Relaxed structures: amorphous In74Ga14Al6Ge6 oxide

A learned potential made each cell by melting and quenching, and DFT then relaxed it at 0 K.

A cell of the glass, with its volume free (Al2Ga6Ge2In30O61), relaxed in r2SCAN+rVV10:
101
Lattice="10.9022 0 0 0 10.9022 0 0 0 10.9022" pbc="T T T"
O 6.411 1.537 0.218
O 10.443 6.298 0.269
In 4.222 8.566 0.55
Ge 6.977 3.116 0.703
O 10.797 9.557 0.736
O 3.546 2.879 0.76
O 2.573 5.467 0.773
In 8.765 10.74 0.782
O 2.028 0.703 0.943
O 8.677 3.371 0.858
O 5.264 6.617 0.919
In 4.375 1 1.083
O 0.301 3.484 1.239
In 4.509 4.665 1.263
O 2.4 8.282 1.525
In 6.976 7.634 1.629
In 10.19 7.783 1.871
Ga 1.299 2.142 1.977
O 8.504 8.939 2.079
O 6.095 3.411 2.243
O 5.417 9.037 2.202
O 8.107 5.972 2.336
In 1.414 10.004 2.264
O 8.196 0.838 2.486
In 9.763 4.515 2.451
In 2.36 6.47 2.545
O 0.265 6.22 2.863
O 4.939 0.867 3.002
O 0.318 0.827 3.148
O 4.214 5.226 3.331
O 2.414 2.539 3.394
O 10.855 9.004 3.646
Al 4.902 10.035 3.607
O 8.334 3.469 3.725
In 6.818 4.832 3.671
O 2.941 10.194 3.72
In 6.765 1.654 3.881
In 9.318 10.793 3.88
O 10.837 3.95 4.255
In 3.776 3.481 4.61
O 2.405 6.81 4.573
O 6.394 10.553 4.565
In 1.625 1.173 4.827
O 4.681 8.721 4.939
O 6.568 6.305 5.026
Ga 9.491 2.996 5.148
O 5.786 3.139 5.124
In 0.454 5.787 5.083
In 4.546 6.648 5.146
O 9.482 6.823 5.165
Al 10.223 8.408 5.205
O 8.482 1.396 5.29
In 2.501 8.841 5.345
O 9.254 9.743 5.711
O 10.858 1.805 6.043
O 2.855 2.336 6.187
O 4.082 4.915 6.233
O 0.691 7.982 6.215
In 6.295 9.555 6.297
O 1.855 10.567 6.261
O 8.944 4.235 6.539
In 8.022 6.334 6.567
O 1.106 4.886 6.831
O 3.413 7.646 6.995
In 9.321 0.524 7.126
In 5.361 3.568 7.365
O 6.921 7.923 7.397
In 3.127 0.688 7.537
In 0.662 3.025 7.582
In 2.746 5.792 7.696
O 4.728 10.204 7.663
O 7.446 10.652 7.744
O 6.95 5.09 7.995
O 7.002 2.468 8.143
Ge 8.327 3.61 8.108
O 9.485 7.209 8.339
In 0.487 8.3 8.252
O 9.661 2.321 8.368
Ga 3.739 8.813 8.418
O 4.484 1.951 8.585
O 10.164 10.001 8.62
O 1.689 1.552 8.826
In 8.158 8.886 8.847
O 4.06 4.728 8.933
O 2.103 9.567 8.938
O 1.564 6.754 9.147
In 6.088 0.52 9.243
O 9.155 4.431 9.485
O 0.974 3.923 9.644
In 5.857 6.09 9.623
O 4.623 7.754 9.564
In 3.006 3.03 9.723
Ga 9.127 6.215 9.886
In 0.797 10.879 10.077
O 7.616 7.147 10.366
O 7.382 10.011 10.368
Ga 10.164 3.016 10.544
Ga 1.164 5.601 10.521
O 4.441 10.482 10.499
O 6.072 4.272 10.651
O 10.163 1.189 10.809

A cell of the glass, with its volume free (Al2Ga5Ge3In29O60), relaxed in r2SCAN+rVV10:
99
Lattice="10.862 0 0 0 10.862 0 0 0 10.862" pbc="T T T"
O 2.281 6.388 0.063
O 5.091 1.703 0.445
O 8.134 4.412 0.428
O 6.922 7.155 0.382
In 6.244 3.49 0.616
O 10.367 1.707 0.685
In 3.148 8.271 0.765
O 1.8 0.613 0.942
O 4.786 5.117 0.949
In 8.674 8.3 0.856
In 1.669 4.636 1.071
Ge 5.193 0.124 1.297
In 8.495 0.653 1.364
O 9.856 9.922 1.358
Ga 5.736 6.457 1.689
O 2.436 2.849 1.925
Al 0.913 1.777 2.007
O 9.842 7.013 1.964
O 4.855 8.043 1.957
O 6.712 10.42 1.968
O 2.164 9.002 2.408
O 4.156 0.444 2.659
O 0.088 3.273 2.719
O 1.68 5.941 2.717
O 5.806 3.27 2.758
In 0.559 7.93 2.916
O 8.489 1.659 3.195
In 4.009 2.508 3.323
O 8.42 4.451 3.316
O 6.507 6.353 3.358
O 0.881 0.909 3.619
Ge 9.462 3.097 3.588
O 8.205 8.535 3.64
In 6.056 8.754 3.554
In 8.755 6.469 3.723
In 2.867 10.194 3.972
In 6.497 4.467 4.347
Ge 1.548 5.389 4.371
O 3.043 4.158 4.519
O 10.773 6.618 4.524
O 4.415 9.118 4.742
O 0.924 9.214 4.785
Al 0.175 10.79 4.925
O 3.339 1.274 5.02
In 1.605 2.503 5.245
O 6.727 10.437 5.176
In 7.694 1.375 5.301
O 0.498 4.239 5.259
O 9.367 2.775 5.373
Ga 8.253 9.212 5.387
O 9.371 10.769 5.439
O 6.262 2.846 5.615
O 2.363 6.408 5.577
O 8.043 5.601 5.698
O 6.55 8.07 5.774
O 0.871 0.833 6.302
In 0.523 7.516 6.31
Ga 5.446 9.547 6.321
Ga 3.459 5.053 6.414
O 5.363 5.237 6.403
O 9.299 8.269 6.603
In 9.628 4.467 6.721
Ga 6.75 6.527 6.689
O 2.695 3.218 7.018
O 3.905 10.061 7.198
In 3.539 1.265 7.261
In 10.063 1.061 7.494
O 8.015 1.498 7.473
In 6.35 3.479 7.652
O 0.106 5.757 7.689
O 1.137 8.289 8.033
O 6.536 9.746 7.967
O 2.918 5.606 8.112
O 5.258 1.813 8.332
O 10.58 2.883 8.345
O 8.233 4.296 8.273
O 7.037 7.146 8.405
In 1.421 4.12 8.548
In 8.717 8.838 8.495
In 2.727 9.352 8.734
O 2.383 0.629 8.972
In 6.901 0.666 9.037
O 9.984 10.496 8.96
O 5.861 4.513 9.466
In 0.625 6.913 9.604
O 4.096 7.764 9.593
In 4.031 5.527 9.835
In 7.801 5.763 9.764
In 5.939 8.589 9.773
O 9.437 7.378 9.881
In 9.516 3.208 10.243
O 2.759 3.676 10.159
O 7.67 9.685 10.279
O 0.198 4.731 10.385
O 1.482 8.881 10.461
In 3.095 1.703 10.626
O 7.727 1.814 10.604
In 0.319 10.6 10.674
O 4.531 10.01 10.848

A cell of the glass, with its volume free (Al3Ga6Ge2In29O61), relaxed in r2SCAN+rVV10:
101
Lattice="10.947 0 0 0 10.947 0 0 0 10.947" pbc="T T T"
O 7.143 8.015 0.003
In 7.4 3.771 0.178
O 4.38 9.386 0.24
O 3.523 1.264 0.479
O 8.615 5.612 0.506
In 0.641 7.801 0.53
O 9.808 0.079 0.603
Ga 2.945 10.469 0.666
Ga 4.138 7.7 0.925
O 0.393 5.737 1.049
In 7.953 10.054 1.001
O 0.928 1.941 1.335
O 9.118 3.175 1.403
O 2.876 4.415 1.6
O 6.291 4.849 1.683
In 7.249 6.788 1.769
O 2.452 7.534 1.808
Ga 9.8 4.938 1.852
O 7.191 0.813 2.027
In 2.857 2.387 2.122
In 0.205 0.208 2.258
O 5.244 7.312 2.298
O 7.838 8.713 2.546
O 0.044 8.975 2.461
O 2.217 10.35 2.503
O 4.935 2.349 2.804
In 1.615 5.561 2.795
O 9.01 6.255 3.007
In 8.523 2.099 3.132
Ge 5.871 0.893 3.237
Al 1.741 8.565 3.178
O 10.837 4.305 3.385
In 5.628 4.306 3.527
O 4.843 10.458 3.454
In 9.448 8.268 3.816
O 10.264 1.33 3.866
O 0.84 7.169 3.981
O 2.257 1.936 4.05
O 7.735 3.818 4.08
In 4.981 8.281 4.064
O 2.972 8.736 4.476
O 6.971 1.27 4.572
In 2.849 10.923 4.557
O 2.238 5.11 4.721
In 9.093 5.295 4.895
O 5.269 6.109 4.865
In 1.009 3.307 5.012
O 9.126 9.943 5.014
O 4.989 3.472 5.405
O 8.317 7.257 5.424
Al 1.06 6.396 5.601
O 1.033 10.562 5.652
O 5.946 8.69 5.812
In 10.015 0.698 5.918
In 6.972 2.882 5.978
O 10.846 5.035 6.023
O 4.19 0.472 6.073
In 3.752 5.064 6.147
O 0.019 7.7 6.337
In 6.629 6.516 6.526
O 7.876 4.723 6.63
O 0.135 2.41 6.691
In 8.143 9.146 6.651
O 2.736 3.27 6.8
Al 0.505 9.332 6.758
Ga 5.22 10.096 6.785
Ga 4.237 2.138 6.922
O 8.564 1.918 6.978
O 2.245 6.446 6.994
O 9.957 10.012 7.546
O 6.814 10.586 7.536
O 5.866 2.464 7.72
In 9.578 3.729 7.776
O 4.851 5.959 7.754
O 7.328 7.782 8.128
O 1.379 8.94 8.234
O 4.482 9.188 8.239
In 1.587 2.227 8.267
In 0.252 6.91 8.317
In 3.109 7.724 8.485
O 3.506 1.455 8.625
O 9.711 5.602 8.64
In 7.353 1.344 8.8
O 0.213 1.051 9.212
Ge 5.049 5.368 9.428
In 6.092 9.122 9.525
O 8.751 2.828 9.591
O 0.73 3.622 9.595
O 6.734 5.149 9.614
In 10.758 10.08 9.593
In 8.339 6.742 9.702
O 3.906 4.075 9.842
O 1.753 6.702 9.83
Ga 4.421 2.17 10.049
O 10.115 8.082 9.974
O 7.421 10.601 10.057
O 4.4 6.837 10.215
O 6.17 2.225 10.447
In 1.972 4.796 10.682
In 10.413 2.2 10.803
O 1.427 9.685 10.936

A cell of the glass, with its volume free (Al2Ga5Ge3In29O60), relaxed in r2SCAN+rVV10:
99
Lattice="10.921 0 0 0 10.921 0 0 0 10.921" pbc="T T T"
In 6.382 0.488 0.095
O 9.976 5.178 0.145
In 8.438 9.144 0.249
Ge 3.021 10.727 0.217
O 6.657 7.754 0.268
Al 1.226 2.14 0.473
In 0.003 7.048 0.619
O 9.348 0.316 0.671
In 6.575 5.711 0.747
In 3.211 6.62 0.661
O 1.149 0.396 0.89
In 4.28 3.223 0.937
O 2.191 3.587 1.049
O 10.232 8.857 1.426
O 5.553 1.732 1.453
O 4.651 5.238 1.583
O 7.124 10.075 1.574
Ge 10.681 10.549 1.605
O 7.491 4.232 1.887
In 9.628 4.202 1.911
O 1.74 7.386 2.014
O 4.441 7.828 1.954
Ga 6.145 8.587 2.008
O 3.381 10.665 1.982
O 0.057 2.556 2.058
O 10.382 6.082 2.641
O 6.993 6.982 2.788
In 1.963 3.13 3.06
In 3.12 8.944 3.14
In 5.018 0.844 3.221
O 10.873 10.786 3.326
O 3.939 2.772 3.363
O 5.4 9.69 3.522
Ga 7.172 3.555 3.592
In 5.042 6.261 3.576
Ga 1.231 6.534 3.653
O 9.025 3.516 3.882
In 8.94 6.885 3.923
In 10.124 1.779 3.98
O 1.371 4.726 4.246
O 3.115 6.93 4.24
O 8.661 8.885 4.239
O 6.517 2.006 4.266
O 5.951 4.68 4.596
O 1.2 2.091 4.702
O 0.232 7.649 4.734
In 6.839 9.378 4.943
O 2.608 9.559 5.036
In 10.447 9.675 5.152
O 4.425 0.798 5.325
O 5.723 7.59 5.276
O 9.338 0.595 5.459
In 4.961 2.946 5.48
In 2.396 0.689 5.701
O 9.09 5.9 5.751
Ge 1.424 3.96 5.911
In 3.571 7.895 6.126
O 2.947 3.133 6.355
O 10.737 3.354 6.44
In 6.353 6.202 6.699
O 6.982 10.323 6.723
O 1.41 5.474 6.813
In 10.852 6.923 6.76
O 0.761 10.826 6.758
Ga 9.088 4.351 6.909
O 4.297 6.069 7.009
O 9.892 8.706 6.951
O 7.198 4.402 7.072
In 10.128 1.369 7.192
In 5.133 0.142 7.254
O 5.418 2.234 7.541
O 1.868 7.851 7.536
O 4.406 9.128 7.714
O 3.092 0.636 7.835
In 8.387 9.472 8.021
O 8.961 2.847 8.168
O 7.316 7.438 8.191
O 9.8 5.606 8.266
In 1.97 9.782 8.277
In 2.821 6.025 8.479
In 3.519 2.55 8.657
O 9.662 0.116 8.792
In 6.841 3.345 8.882
O 2.164 4.047 8.951
Al 8.469 6.432 9.204
In 0.246 4.482 9.533
In 5.484 8.466 9.459
O 7.139 9.919 9.607
O 4.27 6.82 9.841
O 4.955 3.489 9.908
O 7.402 5.202 9.858
Ga 9.335 1.461 10.031
O 9.396 7.7 10.03
O 0.001 2.46 10.162
O 7.593 1.969 10.273
O 1.508 6.284 10.28
O 2.14 9.437 10.296
O 4.659 10.336 10.427
O 2.864 1.539 10.596

A cell of the glass, with its volume free (Al3Ga6Ge2In29O61), relaxed in r2SCAN+rVV10:
101
Lattice="10.8572 0 0 0 10.8572 0 0 0 10.8572" pbc="T T T"
O 2.885 7.62 0.008
O 4.822 3.21 0.052
O 1.437 4.913 0.156
O 7.618 10.26 0.207
Ga 8.863 0.857 0.355
O 4.731 0.032 0.529
In 0.211 9.078 0.828
O 4.514 5.824 1.045
O 8.277 6.567 0.988
O 8.006 2.258 1.182
O 0.471 2.483 1.176
O 6.572 4.478 1.524
O 10.046 10.791 1.534
In 8.752 4.553 1.65
O 1.975 9.91 1.666
In 3.467 1.243 1.827
O 2.96 3.493 1.849
Ge 4.802 3.923 1.802
Al 1.123 4.207 1.8
In 6.401 6.682 1.786
Ga 3.148 6.876 1.78
In 6.181 10.24 1.85
O 10.54 5.202 2.287
O 5.201 2.261 2.619
O 10.596 8.039 2.617
O 1.932 5.866 2.785
O 6.181 8.427 2.808
In 0.493 1.321 2.932
O 3.596 8.046 3.132
O 7.719 10.724 3.128
In 7.727 1.88 3.307
In 9.351 9.527 3.398
O 4.658 4.734 3.477
Al 0.318 6.551 3.467
O 4.868 10.57 3.506
O 2.495 0.875 3.63
O 1.001 3.411 3.605
O 8.331 3.87 3.641
O 7.089 6.21 3.806
In 2.039 9.447 3.827
Al 4.927 8.877 4.088
O 9.691 1.726 4.226
In 2.752 4.328 4.216
O 0.207 10.424 4.244
In 6.441 4.397 4.486
In 4.547 1.338 4.759
In 10.132 3.747 4.812
O 10.367 5.777 4.923
O 1.155 7.686 4.874
O 6.495 2.346 5.019
Ga 7.365 7.403 5.091
O 8.834 8.524 5.136
O 3.545 9.214 5.413
O 6.034 8.608 5.529
O 3.32 2.835 5.679
In 10.345 0.603 5.976
O 2.701 5.417 5.994
In 2.812 7.427 6.275
O 5.831 4.874 6.416
In 10.433 7.119 6.508
O 0.009 2.711 6.564
O 8.436 0.387 6.661
O 5.166 0.704 6.682
O 8.06 6.737 6.761
O 1.267 0.173 7.047
In 6.998 1.806 7.04
In 8.158 9.232 7.139
In 1.997 2.084 7.222
In 4.027 4.408 7.216
In 4.804 9.551 7.18
O 10.218 9.109 7.276
O 8.215 3.667 7.364
Ga 7.239 5.272 7.544
O 4.442 7.546 7.738
O 1.566 7.876 7.92
Ga 0.88 9.606 8.204
O 10.482 5.707 8.303
O 3.683 2.689 8.378
O 6.545 9.886 8.412
In 10 3.495 8.54
O 3.667 10.322 8.807
O 3.228 5.328 8.969
O 6.583 1.946 9.092
O 1.078 2.807 9.053
O 8.289 8.145 9.126
O 6.405 5.394 9.205
In 4.706 1.163 9.455
In 1.421 6.411 9.518
O 9.798 1.412 9.739
In 4.692 6.694 9.657
Ge 7.038 9.07 9.895
O 0.956 10.277 9.943
In 9.143 6.443 9.973
In 2.815 3.583 10.225
O 8.898 4.313 10.262
Ga 0.732 1.442 10.384
In 6.864 3.58 10.352
O 10.817 7.573 10.394
O 2.639 1.412 10.724
O 5.821 8.142 10.748
In 3.032 9.727 10.677

A cell of the glass, with its volume free (Al2Ga6Ge2In30O61), relaxed in r2SCAN+rVV10:
101
Lattice="11.01 0 0 0 11.01 0 0 0 11.01" pbc="T T T"
O 10.946 7.222 0.146
O 5.64 8.736 0.09
O 9.116 9.54 0.062
Al 3.927 9.06 0.36
In 1.761 3.404 0.455
In 7.215 5.378 0.553
In 3.926 5.79 0.712
O 4.992 0.149 0.803
O 0.215 0.52 0.795
O 10.697 3.531 0.838
O 2.725 1.629 0.883
In 6.882 10.205 0.967
Al 9.87 10.54 1.337
In 4.785 2.144 1.475
O 2.131 5.072 1.542
O 5.196 4.187 1.696
O 3.137 9.487 1.882
O 8.39 0.196 2.004
In 10.586 7.443 2.194
In 1.62 10.971 2.197
O 6.979 6.241 2.366
Ge 10.159 3.74 2.517
O 4.279 6.758 2.516
O 10.858 9.651 2.542
O 8.536 3.27 2.823
O 10.391 5.456 2.907
O 6.247 9.27 2.891
Ga 3.059 7.997 2.996
O 8.813 8.169 3.121
O 5.704 1.295 3.223
O 1.393 7.334 3.165
Ge 7.092 7.752 3.31
O 0.613 3.164 3.433
In 1.494 5.236 3.515
In 7.806 1.502 3.607
In 5.275 5.216 3.6
O 2.708 0.658 3.704
In 4.618 10.567 3.829
O 3.297 4.366 4.345
O 9.636 0.786 4.45
In 9.642 9.701 4.457
O 3.497 8.828 4.552
O 6.263 6.98 4.664
In 1.873 2.168 4.869
O 6.21 4.195 5.122
O 1.256 6.095 5.532
O 7.978 9.038 5.617
O 0.264 9.09 5.581
O 7.304 1.547 5.724
O 5.236 10.14 5.843
O 3.699 1.611 5.911
In 2.02 8.006 5.912
Ga 2.918 5.034 6.076
O 9.145 6.477 6.204
In 5.305 7.977 6.233
In 5.509 2.627 6.298
O 1.392 3.801 6.306
O 3.715 6.674 6.274
In 9.57 1.821 6.38
In 7.564 5.097 6.422
O 0.747 1.31 6.548
O 9.307 3.828 6.476
In 7.124 10.667 6.711
In 10.763 5.314 6.757
Ga 3.927 0.105 6.981
Ga 8.491 7.976 7.149
O 9.288 10.898 7.108
O 2.568 9.821 7.167
In 0.39 10.301 7.215
O 3.795 3.904 7.346
O 6.82 6.876 7.435
O 5.599 0.82 7.801
In 2.045 2.653 7.862
O 6.515 3.749 7.906
O 1.748 7.528 8.184
O 4.78 8.611 8.232
O 9.902 8.191 8.363
O 7.502 9.319 8.364
O 3.11 1.066 8.624
Ga 3.03 8.694 8.733
O 9.162 1.952 8.777
O 10.995 5.143 8.858
In 4.776 4.35 9.081
O 0.137 10.511 9.214
In 9 10.735 9.22
In 7.223 2.445 9.438
In 6.345 7.747 9.377
O 0.982 2.55 9.651
In 4.905 0.532 9.764
In 10.066 3.542 9.812
In 1.403 6.377 9.868
O 2.859 4.735 10.038
Ga 9.563 7.893 10.122
O 3.164 10.033 10.093
In 1.601 0.548 10.152
O 7.176 0.452 10.166
O 5.224 2.624 10.287
O 5.543 5.846 10.29
O 8.024 6.972 10.447
O 8.152 3.876 10.613
O 3.111 7.549 10.749
